Relaxed structures: amorphous SiO2/HfO2 with an oxide layer of 75% Cs and 25% B

Each slab has the added oxide between SiO2 below and HfO2 above. Learned potentials melted, quenched and relaxed it. DFT then relaxed only its middle, for up to 12 steps.

A slab (B2Cs6Hf24O102Si24), relaxed in r2SCAN:
158
Lattice="10.5 0 0 0 10.5 0 0 0 30" pbc="T T F"
O 1.267 0.123 5.237
O 0.49 7.967 5.341
O 6.557 0.323 5.431
O 2.345 2.781 5.409
O 3.813 0.568 5.549
O 9.202 10.196 5.477
O 9.549 5.747 5.729
O 5.148 8.707 5.838
Si 0.176 9.542 5.809
Si 2.338 1.19 5.866
O 1.743 5.409 5.894
O 7.135 4.186 6.055
O 4.388 4.452 6.122
Si 0.481 6.482 6.127
Si 5.132 10.328 6.094
O 7.004 6.656 6.15
Si 2.765 4.144 6.264
Si 8.097 5.47 6.43
Si 7.849 10.387 6.362
Si 6.256 7.944 6.769
Si 5.749 4.013 6.945
O 7.51 8.94 7.033
O 1.971 1.234 7.45
O 0.181 9.492 7.423
O 5.652 2.505 7.499
O 7.8 0.941 7.623
O 5.297 0.058 7.72
O 0.517 6.892 7.701
O 2.685 3.723 7.834
O 8.501 5.274 8.006
O 5.387 7.601 8.1
Si 6.307 1.23 8.271
O 5.978 4.854 8.336
Si 0.326 8.301 8.491
Si 2.272 2.344 8.579
O 1.947 8.407 9.049
Si 7.376 5.212 9.152
O 0.985 2.791 9.497
O 3.366 1.823 9.628
Si 5.375 7.041 9.62
O 6.997 6.66 9.735
O 6.296 1.188 9.92
O 4.048 6.127 9.9
O 10.346 8.867 9.986
O 8.034 4.196 10.237
Cs 9.245 1.155 10.49
Si 1.49 8.953 10.479
O 9.854 6.231 10.561
O 5.282 8.32 10.639
O 1.824 0.003 10.771
O 2.289 4.738 10.896
Si 1.253 3.548 10.963
Si 2.846 1.228 11.056
Si 9.171 4.996 11.193
Si 3.882 5.24 11.345
O 5.644 5.489 11.422
Si 5.808 0.977 11.516
O 10.285 3.822 11.625
O 4.213 0.743 11.725
O 1.881 2.277 11.841
O 1.862 8.211 11.858
O 4.145 3.772 12.144
O 6.449 10.061 12.127
Si 5.662 8.596 12.169
O 6.258 2.24 12.41
O 8.212 5.393 12.493
Si 6.629 5.72 12.646
O 3.46 6.264 12.628
Cs 9.42 8.073 12.707
O 6.52 7.391 12.918
Si 2.979 7.752 12.963
O 4.277 8.752 13.005
Si 5.218 3.286 13.292
O 6.084 4.664 13.77
O 4.561 2.599 14.532
O 2.444 7.937 14.484
Cs 1.734 3.885 14.58
O 0.438 6.611 14.569
B 1.37 7.295 15.149
Cs 4.815 0.097 16.03
Cs 4.962 6.404 16.124
Cs 9.474 9.432 16.322
O 1.407 7.543 16.56
O 6.942 8.385 17.034
O 1.274 5.242 17.295
B 0.981 6.543 17.438
O 0.403 7.046 18.605
O 3.148 2.959 18.789
O 8.316 6.461 18.844
O 3.136 10.092 18.802
O 8.38 10.22 18.814
O 0.671 2.931 18.942
O 5.914 3.076 18.91
O 8.38 3.099 18.885
O 5.796 6.439 18.905
O 2.942 6.613 18.943
Hf 7.106 8.317 18.912
O 0.642 10.127 18.902
O 5.877 10.263 18.896
Hf 1.984 4.611 19.135
Hf 1.946 1.289 19.347
Hf 7.207 1.363 19.335
Hf 7.191 4.812 19.345
Hf 1.966 8.434 19.291
Hf 4.548 3.055 20.397
Hf 9.774 3.09 20.402
Hf 4.472 6.591 20.402
Hf 9.701 6.627 20.358
Hf 4.577 10.07 20.402
Hf 9.727 10.081 20.387
O 8.652 8.346 20.509
O 3.437 4.769 20.588
O 3.403 1.313 20.719
O 8.65 1.353 20.744
O 0.672 4.914 20.684
O 3.374 8.383 20.703
O 8.649 4.84 20.751
O 5.869 8.34 20.768
O 0.671 1.307 20.907
O 5.932 1.355 20.909
O 5.925 4.803 20.909
O 0.673 8.312 20.851
O 4.768 3.092 22.539
O 10.021 3.087 22.534
O 4.765 6.586 22.524
O 10.013 6.591 22.537
O 4.768 10.082 22.532
O 10.014 10.081 22.539
O 2.046 3.085 22.733
O 7.294 3.089 22.727
O 2.039 6.586 22.726
O 7.292 6.589 22.736
O 2.042 10.085 22.727
O 7.293 10.09 22.74
Hf 0.93 1.335 23.018
Hf 6.181 1.339 23.023
Hf 0.929 4.836 23.017
Hf 6.178 4.839 23.017
Hf 0.924 8.336 23.021
Hf 6.18 8.338 23.017
Hf 3.514 3.086 24.122
Hf 8.765 3.088 24.116
Hf 3.515 6.585 24.109
Hf 8.763 6.588 24.125
Hf 3.514 10.083 24.115
Hf 8.766 10.087 24.126
O 2.367 1.334 24.546
O 4.807 1.335 24.49
O 10.059 1.338 24.489
O 2.367 4.837 24.543
O 4.808 4.843 24.489
O 7.616 4.836 24.546
O 10.058 4.839 24.489
O 2.367 8.336 24.542
O 4.807 8.332 24.485
O 10.057 8.338 24.499
O 7.618 1.345 24.551
O 7.615 8.339 24.551

A slab (B2Cs6Hf24O102Si24), relaxed in r2SCAN:
158
Lattice="10.5 0 0 0 10.5 0 0 0 30" pbc="T T F"
O 7.506 3.908 5.1
O 5.923 6.235 5.29
O 10.264 2.8 5.378
Si 8.931 3.667 5.886
O 4.933 3.802 5.933
Si 6.281 4.722 5.861
O 3.517 6.931 5.919
O 5.306 8.948 5.932
O 1.143 0.468 6.008
O 2.437 2.69 6.014
O 4.754 1.205 6.225
O 9.44 5.187 6.196
Si 5.055 7.336 6.155
Si 0.943 2.064 6.293
O 1.452 8.335 6.414
Si 3.985 2.627 6.562
O 1.377 5.684 6.739
Si 2.263 7.018 6.922
Si 4.836 10.209 6.89
Si 1.723 9.815 6.992
O 8.547 2.899 7.269
O 3.308 9.922 7.318
O 6.855 5.044 7.351
Si 10.419 5.594 7.417
O 5.298 7.05 7.743
O 0.447 2.175 7.862
O 3.798 2.827 8.167
O 10.167 6.987 8.194
O 5.816 10.239 8.196
Si 6.586 6.3 8.335
Si 9.658 3 8.448
O 7.691 7.498 8.4
O 1.031 9.946 8.414
O 2.628 7.058 8.502
O 10.247 4.505 8.6
Si 9.067 7.562 9.227
Si 5.382 0.372 9.631
Si 4.027 2.266 9.64
O 3.743 0.651 9.695
O 9.403 9.073 9.661
O 9.164 2.277 9.773
O 6.639 5.604 9.838
O 5.668 2.001 9.858
Si 0.457 9.563 9.863
Si 2.585 7.466 10.086
O 1.194 8.225 10.397
O 3.753 8.508 10.543
O 8.902 6.648 10.574
O 3.252 3.094 10.759
O 5.874 9.992 10.87
O 0.501 0.219 10.96
O 0.608 3.55 11.006
Si 7.797 5.536 11.005
O 2.672 6.14 10.988
Si 9.605 2.962 11.176
O 8.511 4.127 11.305
Si 4.831 8.983 11.656
Si 1.982 3.179 11.782
O 5.753 7.707 11.953
O 9.62 1.895 12.377
Si 0.437 0.827 12.505
O 7.211 5.781 12.494
O 1.768 1.796 12.571
O 4.617 5.373 12.555
Si 3.005 5.801 12.568
O 2.303 4.333 12.847
Si 5.783 6.417 12.916
Cs 8.533 8.849 12.869
O 4.355 9.666 13.023
Cs 5.844 2.55 13.2
O 2.658 6.843 13.666
O 0.248 10.342 13.681
O 5.83 6.814 14.452
O 6.615 10.043 14.522
Si 5.053 9.864 14.556
O 4.322 0.767 15.023
B 4.813 7.171 15.386
O 4.544 8.531 15.433
Cs 1.814 4.865 15.807
Cs 1.745 9.079 15.758
O 4.381 6.222 16.228
B 4.231 1.396 16.32
O 4.453 2.774 16.379
Cs 7.851 1.841 16.563
O 7.012 4.655 16.65
Cs 7.719 7.532 16.691
O 3.928 0.537 17.298
Hf 5.28 4.565 17.291
O 5.996 3.389 18.769
O 1.8 5.887 18.797
O 5.868 5.975 18.8
O 2.085 8.811 18.828
O 9.156 3.547 18.883
O 5.749 8.8 18.867
O 9.142 0.772 18.989
O 9.114 6.096 18.981
O 9.133 8.825 18.987
O 2.006 0.821 19.078
O 5.798 0.769 19.141
Hf 3.953 10.089 19.149
Hf 7.483 4.696 19.36
Hf 0.235 4.898 19.407
Hf 0.426 9.946 19.468
Hf 7.384 9.96 19.529
O 3.828 3.185 20.303
Hf 2.254 7.278 20.367
Hf 5.552 7.273 20.41
Hf 9.184 2.122 20.488
Hf 5.6 2.244 20.481
O 0.598 3.227 20.46
O 3.894 8.521 20.517
Hf 2.273 2.074 20.6
Hf 9.111 7.437 20.557
O 7.447 3.27 20.805
O 0.449 8.45 20.777
O 3.926 0.694 20.941
O 7.352 8.484 20.85
O 0.32 0.716 21.036
O 7.517 0.751 21.042
O 0.315 5.975 21.013
O 7.415 5.979 20.958
O 3.892 6.101 20.958
O 2.155 7.154 22.637
O 5.653 7.158 22.637
O 9.159 7.154 22.64
O 2.156 1.906 22.653
O 5.657 1.91 22.653
O 9.157 1.905 22.654
O 2.156 4.624 22.838
O 5.658 4.629 22.84
O 9.16 4.624 22.836
O 2.155 9.879 22.845
O 5.657 9.883 22.848
O 9.155 9.879 22.844
Hf 0.406 0.493 23.136
Hf 3.906 0.493 23.135
Hf 7.407 0.494 23.138
Hf 0.408 5.741 23.119
Hf 3.906 5.74 23.119
Hf 7.41 5.741 23.117
Hf 2.157 3.156 24.236
Hf 5.658 3.158 24.235
Hf 9.159 3.159 24.235
Hf 2.155 8.4 24.226
Hf 5.656 8.401 24.226
Hf 9.156 8.402 24.228
O 0.41 1.859 24.612
O 3.908 1.859 24.611
O 7.408 1.861 24.612
O 0.409 7.105 24.596
O 3.905 7.104 24.594
O 7.405 7.106 24.59
O 0.407 4.303 24.654
O 3.906 4.302 24.652
O 7.41 4.303 24.65
O 0.404 9.546 24.658
O 3.904 9.545 24.656
O 7.407 9.547 24.659

A slab (B2Cs6Hf24O102Si24), relaxed in r2SCAN:
158
Lattice="10.5 0 0 0 10.5 0 0 0 30" pbc="T T F"
O 0.204 5.249 5.255
O 2.096 7.242 5.389
O 9.776 2.42 5.51
O 10 7.893 5.611
O 7.37 8.236 5.594
O 7.091 1.838 5.656
O 4.869 7.239 5.725
O 8.949 10.359 5.72
Si 0.604 6.722 5.876
Si 8.625 1.405 6.142
Si 10.411 3.842 6.092
Si 3.409 7.758 6.234
Si 8.78 8.806 6.192
O 4.255 3.054 6.261
O 3.461 9.398 6.258
Si 6.324 7.329 6.446
Si 5.748 2.313 6.543
O 7.015 5.874 6.636
O 1.421 3.504 6.675
O 9.135 4.276 7.005
O 5.224 0.851 7.065
Si 2.862 2.906 7.182
Si 3.783 0.12 7.289
O 2.651 1.291 7.252
O 6.499 3.457 7.415
Si 7.624 4.631 7.46
O 0.657 6.54 7.493
O 3.221 7.095 7.712
O 8.755 1.414 7.785
O 8.639 8.682 7.841
O 6.136 8.044 7.91
Si 1.826 6.92 8.535
O 3.176 3.6 8.641
Si 7.291 8.768 8.8
O 3.758 9.966 8.75
O 7.843 4.937 9.023
O 7.026 10.352 9.048
O 1.532 8.382 9.124
Si 8.163 1.145 9.264
O 1.832 5.724 9.608
O 7.182 2.319 9.701
Si 2.646 9.356 9.808
Si 2.338 4.204 9.912
Si 7.066 3.89 10.02
O 5.487 4.14 10.14
O 1.069 3.234 10.215
O 7.375 8.011 10.229
O 9.485 1.364 10.33
O 1.716 10.411 10.608
O 5.18 6.557 10.9
O 3.35 8.461 10.939
Si 0.084 2.34 11.191
O 3.277 4.506 11.236
Si 4.835 5.02 11.321
O 7.689 4.23 11.425
Si 6.31 7.612 11.401
O 5.643 8.986 11.953
Si 1.84 0.165 12.246
O 9.86 3.376 12.21
O 1.065 1.592 12.257
Si 4.033 8.967 12.372
O 3.456 0.022 12.498
O 7.144 6.911 12.606
Si 8.291 3.446 12.716
O 5.444 4.851 12.825
Cs 1.313 6.596 12.858
Cs 8.386 9.916 13.14
O 7.713 2.095 13.222
O 1.074 9.744 13.343
O 3.699 7.999 13.544
Si 6.724 5.643 13.55
O 8.022 4.678 13.792
O 6.245 6.151 14.978
O 2.945 0.714 15.33
Cs 5.52 2.314 15.403
Hf 1.163 10.033 15.463
O 9.664 10.146 15.803
Cs 9.492 3.28 16.179
B 6.398 5.503 16.231
Cs 4.717 8.53 16.257
B 2.524 1.446 16.402
O 1.681 8.663 16.634
O 1.167 1.197 16.705
O 7.618 5.341 16.808
O 5.325 5.09 16.917
Cs 2.224 5.065 17.07
O 3.142 2.221 17.314
Si 8.963 10.228 17.281
O 8.03 1.063 17.466
O 8.013 8.957 17.572
O 10.209 10.294 18.423
O 3.171 7.099 18.497
O 0.324 7.028 18.633
O 0.494 3.096 18.689
O 5.628 3.162 18.738
Hf 6.694 5.036 18.679
Hf 1.742 1.521 18.836
O 5.677 6.894 18.77
Hf 1.797 8.381 18.806
O 2.739 10.239 18.757
O 5.86 10.283 18.907
Hf 6.934 1.646 19.144
O 8.121 3.571 19.171
Hf 6.986 8.341 19.215
O 8.04 6.443 19.418
O 3.246 1.755 20.16
Hf 9.789 3.199 20.227
O 3.269 4.958 20.156
Hf 4.228 6.771 20.224
Hf 9.782 6.87 20.244
O 8.499 1.343 20.349
Hf 4.298 10.264 20.274
Hf 4.416 3.402 20.384
O 8.496 8.719 20.449
Hf 9.742 10.256 20.418
O 3.197 8.535 20.53
O 0.574 1.432 20.696
O 5.812 5.021 20.715
O 0.559 8.62 20.71
O 5.73 1.539 20.828
O 0.003 5.024 20.758
O 5.701 8.559 20.81
O 4.567 3.29 22.438
O 9.818 3.289 22.432
O 4.568 6.789 22.434
O 9.817 6.795 22.434
O 4.567 10.29 22.436
O 9.819 10.291 22.435
O 1.846 3.293 22.631
O 7.094 3.286 22.631
O 1.845 6.795 22.627
O 7.095 6.791 22.633
O 1.846 10.294 22.629
O 7.096 10.287 22.635
Hf 0.732 1.543 22.918
Hf 5.98 1.537 22.921
Hf 0.732 5.044 22.915
Hf 5.981 5.038 22.92
Hf 0.729 8.544 22.916
Hf 5.981 8.539 22.921
Hf 3.317 3.292 24.022
Hf 8.568 3.288 24.018
Hf 3.315 6.792 24.018
Hf 8.568 6.792 24.021
Hf 3.315 10.291 24.021
Hf 8.569 10.289 24.023
O 2.17 1.543 24.447
O 4.612 1.539 24.395
O 7.421 1.54 24.448
O 9.863 1.542 24.391
O 2.171 5.044 24.442
O 4.614 5.043 24.394
O 7.423 5.038 24.443
O 9.864 5.043 24.388
O 2.165 8.543 24.445
O 4.606 8.539 24.388
O 9.859 8.544 24.39
O 7.416 8.54 24.453

A slab (B2Cs6Hf24O102Si24), relaxed in r2SCAN:
158
Lattice="10.5 0 0 0 10.5 0 0 0 30" pbc="T T F"
O 7.592 0.254 5.228
O 5.003 0.852 5.218
O 8.409 8.034 5.233
O 2.281 0.068 5.504
O 10.147 10.115 5.454
O 7.334 5.437 5.605
O 4.732 4.597 5.668
O 6.743 2.852 5.773
Si 8.635 9.6 5.755
Si 6.46 1.243 5.888
O 2.041 4.934 5.941
Si 3.574 0.929 6.016
O 3.147 2.494 5.971
O 9.927 5.965 6.038
Si 8.407 6.592 6.064
Si 6.264 4.363 6.223
Si 3.355 4.049 6.356
Si 0.918 10.482 6.402
Si 0.693 5.272 6.809
O 0.814 1.424 7.125
O 8.428 9.501 7.365
O 3.861 0.274 7.492
O 6.341 0.931 7.481
O 0.218 3.897 7.474
O 7.872 6.981 7.556
O 0.94 9.397 7.606
O 5.873 8.886 7.671
O 6.105 4.55 7.855
O 3.555 4.084 7.982
O 1.153 6.205 8.037
Si 7.405 8.448 8.06
Si 5.293 10.36 8.133
Si 0.314 2.493 8.215
O 9.287 2.164 8.608
Si 4.897 4.13 8.895
Si 0.564 9.444 9.191
Si 1.114 6.66 9.532
O 1.211 2.444 9.602
O 5.351 2.774 9.637
O 9.79 10.346 9.628
O 0.179 7.958 9.681
O 7.542 8.367 9.671
O 5.217 10.401 9.725
Si 9.064 1.261 9.931
O 2.639 7.033 9.885
O 1.903 9.921 9.97
O 4.497 5.119 10.14
O 7.505 1.347 10.23
O 0.511 5.448 10.381
O 5.144 7.559 10.372
Si 3.942 6.547 10.679
Si 6.406 2.394 10.816
Si 6.634 7.874 10.919
O 9.8 1.876 11.243
Si 0.881 2.235 11.212
Si 5.312 10.37 11.345
O 7.002 3.781 11.402
Si 2.272 10.042 11.545
O 7.225 6.526 11.617
O 6.394 9.229 11.828
O 1.711 1.034 11.933
O 5.649 1.388 11.862
Si 0.314 5.04 11.923
O 3.844 9.995 11.883
O 1.079 3.601 12.076
O 9.248 4.924 12.217
Si 7.638 5.046 12.242
O 3.478 6.641 12.25
O 1.677 8.729 12.303
O 0.973 6.186 12.852
Si 2.156 7.321 13.013
O 7.117 4.992 13.743
O 2.312 7.531 14.565
Cs 4.344 4.845 14.758
B 7.47 4.465 15.047
O 8.175 3.343 15.229
B 3.209 8.076 15.624
Cs 9.709 6.938 15.697
O 4.306 7.403 15.831
Cs 9.461 0.305 16.047
O 6.987 5.16 16.111
O 2.712 9.192 16.239
Cs 1.4 3.329 16.945
Hf 7.859 3.636 17.423
Cs 6.167 8.789 17.508
O 9.524 5.016 17.57
O 0.191 8.615 17.82
O 9.169 2.245 17.86
O 5.979 2.88 17.86
Hf 2.024 9.476 18.123
O 0.92 0.737 18.248
Cs 4.747 5.613 18.426
O 2.9 7.777 18.929
O 3.49 0.255 19.128
O 6.325 0.401 19.127
O 3.355 3.245 19.178
Hf 4.959 1.836 19.283
O 8.408 7.15 19.342
O 7.921 4.188 19.354
Hf 9.673 5.329 19.533
O 8.976 10.418 19.497
Hf 10.123 1.653 19.566
Hf 9.894 8.579 19.687
O 0.483 3.784 19.782
O 0.462 6.791 20.18
O 1.218 9.314 20.282
Hf 7.377 0.217 20.791
Hf 2.291 3.46 20.81
Hf 2.354 7.318 20.773
O 1.175 1.627 20.907
O 6.169 2.178 20.878
O 6.374 8.909 20.873
Hf 2.607 0.171 20.986
O 6.12 5.57 21.019
Hf 7.158 3.896 21.144
O 2.987 5.416 21.142
Hf 7.302 7.24 21.087
O 8.777 1.904 21.261
O 3.661 1.904 21.411
O 8.773 5.359 21.461
O 8.888 8.758 21.488
O 3.489 8.878 21.498
O 2.382 0.144 23.075
O 7.63 0.148 23.088
O 2.387 3.649 23.075
O 7.635 3.652 23.087
O 2.384 7.153 23.08
O 7.631 7.155 23.092
O 4.911 0.146 23.282
O 10.158 0.145 23.285
O 4.915 3.648 23.277
O 10.162 3.65 23.281
O 4.914 7.148 23.273
O 10.16 7.15 23.28
Hf 3.802 1.897 23.559
Hf 9.05 1.898 23.57
Hf 3.8 5.397 23.558
Hf 9.048 5.398 23.573
Hf 3.797 8.896 23.561
Hf 9.044 8.898 23.575
Hf 1.138 0.144 24.665
Hf 6.383 0.146 24.674
Hf 1.14 3.646 24.664
Hf 6.385 3.647 24.67
Hf 1.135 7.147 24.666
Hf 6.379 7.147 24.674
O 2.433 1.894 25.029
O 7.68 1.899 25.041
O 2.433 5.393 25.033
O 7.68 5.395 25.048
O 2.433 8.899 25.04
O 5.238 1.899 25.093
O 10.493 1.898 25.093
O 5.237 5.4 25.09
O 10.492 5.4 25.095
O 5.236 8.894 25.093
O 7.68 8.902 25.053
O 10.491 8.895 25.097

A slab (B2Cs6Hf24O102Si24), relaxed in r2SCAN:
158
Lattice="10.5 0 0 0 10.5 0 0 0 30" pbc="T T F"
O 1.678 7.81 5.112
O 2.26 10.498 5.345
O 1.025 2.388 5.554
O 1.518 5.007 5.61
O 9.948 6.637 5.577
O 4.038 8.484 5.764
O 7.526 5.428 5.883
Si 1.042 6.544 5.893
Si 2.509 8.99 5.87
Si 2.102 1.363 6.22
O 3.497 2.172 6.21
O 5.216 6.1 6.245
O 5.747 3.474 6.285
Si 0.705 3.779 6.329
O 9.637 4.157 6.303
O 5.687 0.768 6.37
Si 9.001 5.64 6.431
Si 6.244 4.941 6.73
Si 4.978 2.168 6.824
Si 4.938 7.596 6.772
O 6.199 8.6 7.045
O 2.074 9.091 7.423
O 1.365 6.654 7.492
Si 6.011 10.142 7.511
O 1.629 1.094 7.768
O 0.963 3.523 7.931
O 8.922 6.267 7.923
O 4.189 7.248 8.14
O 7.383 0.137 8.179
O 9.574 1.588 8.228
O 6.573 4.87 8.337
Si 1.471 7.997 8.418
O 4.911 2.234 8.467
O 4.709 10.22 8.537
Si 0.591 2.062 8.572
O 10.448 8.305 8.845
Si 8.236 1.189 9.047
Si 9.468 7.06 9.201
O 7.454 2.579 9.354
Si 4.382 1.006 9.532
Si 6.923 4.052 9.682
Si 3.843 7.11 9.671
O 2.349 7.758 9.753
O 2.924 1.072 10.04
O 8.317 7.731 10.14
O 0.564 2.372 10.15
O 10.319 6.029 10.169
O 8.062 4.896 10.442
O 3.694 5.649 10.363
O 4.987 7.938 10.441
O 8.559 0.556 10.509
O 5.743 4.137 10.78
O 5.372 0.777 10.936
Si 9.358 5.298 11.266
Si 4.633 5.011 11.541
Cs 1.691 9.683 11.649
Si 0.382 2.668 11.7
Si 8.403 7.934 11.756
O 9.93 3.98 11.976
Si 5.363 7.933 12.012
Si 8.965 0.361 12.062
O 9.305 9.228 12.16
O 10.309 1.277 12.327
O 9.026 6.516 12.346
O 6.921 8.184 12.324
Si 4.828 0.414 12.436
O 5.033 6.367 12.441
O 1.657 3.087 12.54
O 3.989 3.996 12.595
O 4.549 9.24 12.576
O 3.436 1.231 12.681
Si 3.1 2.744 13.214
O 8.043 0.771 13.26
O 5.561 0.756 13.819
Cs 2.094 6.24 14.084
O 3.043 2.819 14.77
Hf 7.121 0.715 15.037
O 4.7 7.496 15.246
O 7.902 9.513 15.587
Cs 0.402 2.5 15.683
Cs 3.252 10.167 15.674
O 7.862 2.329 15.887
B 5.738 7.434 15.925
Cs 4.669 4.4 16.35
Cs 8.955 5.437 16.332
O 6.769 7.271 16.65
O 1.432 6.07 16.694
O 5.965 0.837 17.087
O 1.426 0.789 17.419
Hf 8 8.863 17.463
O 8.643 0.275 17.832
Hf 7.431 2.124 17.882
O 6.975 4.024 18.231
O 9.501 8.058 18.423
Hf 1.494 5.686 18.531
O 3.032 4.452 18.68
O 10.389 4.581 18.704
O 6.501 9.127 18.725
B 9.505 0.769 18.765
O 3.425 9.572 18.797
O 9.326 2.112 18.979
Hf 5.23 0.303 19.076
Hf 1.946 0.537 19.178
O 3.741 1.658 19.379
O 10.356 0.002 19.466
O 6.53 1.652 19.602
O 1.518 7.342 19.747
O 7.342 6.414 19.854
Hf 6.789 4.571 20.108
O 1.403 2.155 20.247
Hf 10.265 8.624 20.245
Hf 3.168 3.387 20.334
Hf 10.338 3.447 20.33
O 4.766 7.12 20.282
Hf 3.251 8.305 20.39
Hf 6.553 8.078 20.481
O 8.544 4.196 20.92
O 4.942 4.275 20.857
O 1.496 4.569 20.895
O 8.429 9.132 20.855
O 1.577 9.615 20.874
O 5.023 9.683 20.86
O 3.235 3.127 22.532
O 6.737 3.127 22.533
O 10.237 3.129 22.535
O 3.237 8.377 22.521
O 6.734 8.38 22.521
O 10.237 8.383 22.519
O 3.236 0.404 22.715
O 6.736 0.404 22.719
O 10.236 0.408 22.717
O 3.237 5.651 22.727
O 6.737 5.652 22.725
O 10.237 5.654 22.715
Hf 1.486 4.537 23.016
Hf 4.987 4.537 23.017
Hf 8.487 4.537 23.017
Hf 1.486 9.789 23.003
Hf 4.985 9.788 23.001
Hf 8.486 9.79 23.002
Hf 3.236 1.87 24.111
Hf 6.736 1.869 24.113
Hf 10.237 1.87 24.115
Hf 3.237 7.126 24.108
Hf 6.738 7.126 24.108
Hf 10.237 7.125 24.102
O 1.486 0.72 24.534
O 4.985 0.721 24.532
O 8.486 0.721 24.535
O 1.488 3.163 24.488
O 4.985 3.163 24.486
O 8.485 3.163 24.489
O 1.482 5.976 24.537
O 4.987 5.976 24.54
O 8.49 5.977 24.537
O 1.485 8.415 24.474
O 4.984 8.417 24.475
O 8.483 8.416 24.471

A slab (B2Cs6Hf24O102Si24), relaxed in r2SCAN:
158
Lattice="10.5 0 0 0 10.5 0 0 0 30" pbc="T T F"
O 0.426 2.668 5.136
O 5.72 2.302 5.201
O 3.056 2.138 5.258
O 8.345 2.953 5.288
O 6.562 4.777 5.766
Si 6.883 3.196 5.896
Si 4.426 1.811 6.049
Si 9.728 3.36 5.996
Si 1.737 2.535 6.091
O 10.031 4.957 6.121
O 4.343 6.039 6.09
O 3.531 8.483 6.169
O 1.696 6.511 6.269
O 4.562 0.267 6.425
Si 3.181 6.99 6.671
Si 5.746 5.693 6.815
O 1.871 3.975 6.86
Si 0.891 5.282 6.961
O 1.403 1.349 7.168
O 6.633 6.939 7.303
Si 4.098 9.515 7.292
O 4.299 2.592 7.472
O 6.863 2.815 7.49
O 9.836 2.84 7.55
O 9.449 0.381 8.025
Si 0.095 1.511 8.123
O 5.412 4.876 8.176
O 5.341 8.984 8.181
Si 5.512 3.273 8.291
O 3.284 7.019 8.305
O 7.892 8.933 8.353
O 2.936 9.624 8.443
O 0.522 5.616 8.5
Si 6.588 8.017 8.507
O 0.317 8.994 8.575
Si 9.245 9.507 9.056
Si 1.706 9.119 9.332
Si 2.127 6.042 9.424
O 0.6 1.831 9.653
O 5.296 3.145 9.892
O 3.402 5.06 9.86
O 6.383 7.419 9.97
O 1.903 7.653 10.19
O 9.273 8.138 10.245
O 8.866 0.066 10.322
Cs 8.944 4.209 10.308
Si 4.563 4.369 10.747
O 1.52 10.037 10.652
O 1.297 5.561 10.912
Si 1.124 1.061 10.987
O 5.761 5.329 11.29
O 2.465 1.755 11.509
Si 6.246 6.867 11.46
Si 1.368 6.955 11.701
Si 9.056 7.928 11.794
Si 8.995 0.277 11.892
O 5.207 1.442 11.994
O 10.445 1.042 12.125
O 3.926 3.728 12.113
O 7.756 6.962 12.127
Si 3.78 2.127 12.348
O 5.167 7.667 12.334
O 10.445 7.268 12.397
O 7.832 1.191 12.489
O 8.914 9.324 12.646
O 2.547 7.251 12.73
Si 6.402 1.593 13.155
Si 3.928 7.903 13.395
O 3.67 9.535 13.385
O 3.525 1.63 13.903
O 6.48 2.954 13.905
O 5.892 0.361 14.196
Si 4.269 0.201 14.328
O 4.17 7.342 14.831
Cs 4.626 4.59 15.251
O 3.857 10.403 15.849
Cs 7.29 8.591 15.917
Cs 1.487 8.03 16.387
Cs 0.959 1.849 16.536
Cs 7.596 2.268 16.602
B 4.205 0.173 17.176
O 9.535 10.282 17.353
O 6.512 5.144 17.505
O 9.004 5.082 17.497
O 5.491 0.116 17.602
B 7.773 5.487 17.881
O 3.142 0.484 17.959
O 7.779 6.216 19.122
O 0.835 6.16 19.247
O 7.699 8.855 19.235
Hf 9.491 10.235 19.241
O 0.737 0.917 19.291
O 7.727 0.91 19.263
O 0.802 3.659 19.3
O 4.19 3.675 19.287
O 4.144 6.198 19.269
O 0.812 8.868 19.269
O 7.727 3.708 19.468
O 4.223 9.103 19.472
Hf 6.129 10.118 19.509
Hf 9.613 4.927 19.568
Hf 5.889 4.982 19.564
Hf 2.357 10.172 19.642
Hf 2.482 5.04 19.769
O 5.752 1.2 20.73
Hf 0.688 2.283 20.822
Hf 7.744 2.272 20.818
Hf 0.701 7.584 20.837
Hf 4.247 7.613 20.842
Hf 7.792 7.595 20.826
O 2.639 1.225 20.9
Hf 4.23 2.477 20.922
O 9.471 1.208 20.998
O 9.484 6.383 20.993
O 6.014 6.453 20.96
O 2.49 6.454 21.175
O 9.486 8.904 21.238
O 5.922 3.739 21.309
O 9.559 3.7 21.276
O 2.483 3.752 21.339
O 2.44 8.952 21.328
O 6.058 8.958 21.293
O 0.738 2.562 22.975
O 4.24 2.562 22.972
O 7.747 2.559 22.975
O 0.737 7.813 22.964
O 4.239 7.814 22.965
O 7.743 7.809 22.967
O 0.736 5.087 23.167
O 4.237 5.086 23.168
O 7.74 5.086 23.167
O 0.737 10.34 23.159
O 4.242 10.34 23.161
O 7.741 10.337 23.156
Hf 2.487 9.226 23.445
Hf 5.989 9.223 23.448
Hf 9.489 9.219 23.445
Hf 2.485 3.972 23.457
Hf 5.988 3.974 23.459
Hf 9.488 3.969 23.462
Hf 0.737 1.305 24.554
Hf 4.24 1.308 24.554
Hf 7.741 1.302 24.554
Hf 0.736 6.561 24.551
Hf 4.236 6.562 24.551
Hf 7.739 6.559 24.553
O 2.49 2.599 24.929
O 5.987 2.6 24.928
O 9.489 2.596 24.937
O 2.485 7.853 24.917
O 5.984 7.854 24.923
O 9.488 7.851 24.923
O 2.488 0.158 24.973
O 5.993 0.158 24.977
O 9.487 0.153 24.975
O 2.485 5.412 24.981
O 5.988 5.414 24.981
O 9.486 5.41 24.984
